Relaxed crystal structures

IrPSe (P213), relaxed in r2SCAN:
{"group": "P2_13", "cell": {"a": 5.827}, "sites": [["Ir", "4a", 0.2641, 0.2641, 0.2641], ["P", "4a", 0.8651, 0.8651, 0.8651], ["Se", "4a", 0.6349, 0.6349, 0.6349]]}

RhPSe (P213), relaxed in r2SCAN:
{"group": "P2_13", "cell": {"a": 5.825}, "sites": [["Rh", "4a", 0.0138, 0.0138, 0.0138], ["P", "4a", 0.6136, 0.6136, 0.6136], ["Se", "4a", 0.3848, 0.3848, 0.3848]]}

IrAsTe (P213), relaxed in r2SCAN:
{"group": "P2_13", "cell": {"a": 6.202}, "sites": [["Ir", "4a", 0.0111, 0.0111, 0.0111], ["As", "4a", 0.6219, 0.6219, 0.6219], ["Te", "4a", 0.3782, 0.3782, 0.3782]]}

PtSnSe (P213), relaxed in r2SCAN:
{"group": "P2_13", "cell": {"a": 6.319}, "sites": [["Pt", "4a", 0.0032, 0.0032, 0.0032], ["Sn", "4a", 0.3779, 0.3779, 0.3779], ["Se", "4a", 0.622, 0.622, 0.622]]}

PtGeTe (P213), relaxed in r2SCAN:
{"group": "P2_13", "cell": {"a": 6.295}, "sites": [["Pt", "4a", 0.0145, 0.0145, 0.0145], ["Ge", "4a", 0.6209, 0.6209, 0.6209], ["Te", "4a", 0.3764, 0.3764, 0.3764]]}

IrSbSe (P213), relaxed in r2SCAN:
{"group": "P2_13", "cell": {"a": 6.23}, "sites": [["Ir", "4a", 0.0042, 0.0042, 0.0042], ["Sb", "4a", 0.3759, 0.3759, 0.3759], ["Se", "4a", 0.6202, 0.6202, 0.6202]]}
